Relaxed crystal structures

In4Te2Se3 (C2/m), relaxed in r2SCAN+rVV10:
{"group": "C2/m", "cell": {"a": 13.442, "b": 4.099, "c": 9.981, "beta": 117.95}, "sites": [["In", "4i", 0.1923, 0, 0.3035], ["In", "4i", 0.3914, 0, 0.094], ["Se", "2a", 0, 0, 0], ["Se", "4i", 0.2075, 0, 0.8096], ["Te", "4i", 0.4102, 0, 0.5951]]}

In4Te3S2 (C2/m), relaxed in r2SCAN+rVV10:
{"group": "C2/m", "cell": {"a": 14.085, "b": 4.128, "c": 10.382, "beta": 123.78}, "sites": [["In", "4i", 0.21, 0, 0.328], ["In", "4i", 0.3968, 0, 0.1015], ["Te", "2a", 0, 0, 0], ["Te", "4i", 0.1777, 0, 0.7714], ["S", "4i", 0.3799, 0, 0.6177]]}

Al4Se3S2 (C2/m), relaxed in r2SCAN+rVV10:
{"group": "C2/m", "cell": {"a": 12.373, "b": 3.653, "c": 9.084, "beta": 121.64}, "sites": [["Al", "4i", 0.205, 0, 0.3217], ["Al", "4i", 0.3979, 0, 0.1046], ["Se", "2a", 0, 0, 0], ["Se", "4i", 0.1923, 0, 0.7946], ["S", "4i", 0.386, 0, 0.6113]]}

Ga4Se3S2 (C2/m), relaxed in r2SCAN+rVV10:
{"group": "C2/m", "cell": {"a": 12.454, "b": 3.67, "c": 9.127, "beta": 120.52}, "sites": [["Ga", "4i", 0.1985, 0, 0.3232], ["Ga", "4i", 0.3905, 0, 0.0944], ["Se", "2a", 0, 0, 0], ["Se", "4i", 0.1922, 0, 0.7919], ["S", "4i", 0.3891, 0, 0.6037]]}

Al4Te2Se3 (C2/m), relaxed in r2SCAN+rVV10:
{"group": "C2/m", "cell": {"a": 12.657, "b": 3.838, "c": 9.454, "beta": 118.3}, "sites": [["Al", "4i", 0.1935, 0, 0.3001], ["Al", "4i", 0.39, 0, 0.0912], ["Se", "2a", 0, 0, 0], ["Se", "4i", 0.2069, 0, 0.8156], ["Te", "4i", 0.4057, 0, 0.6011]]}
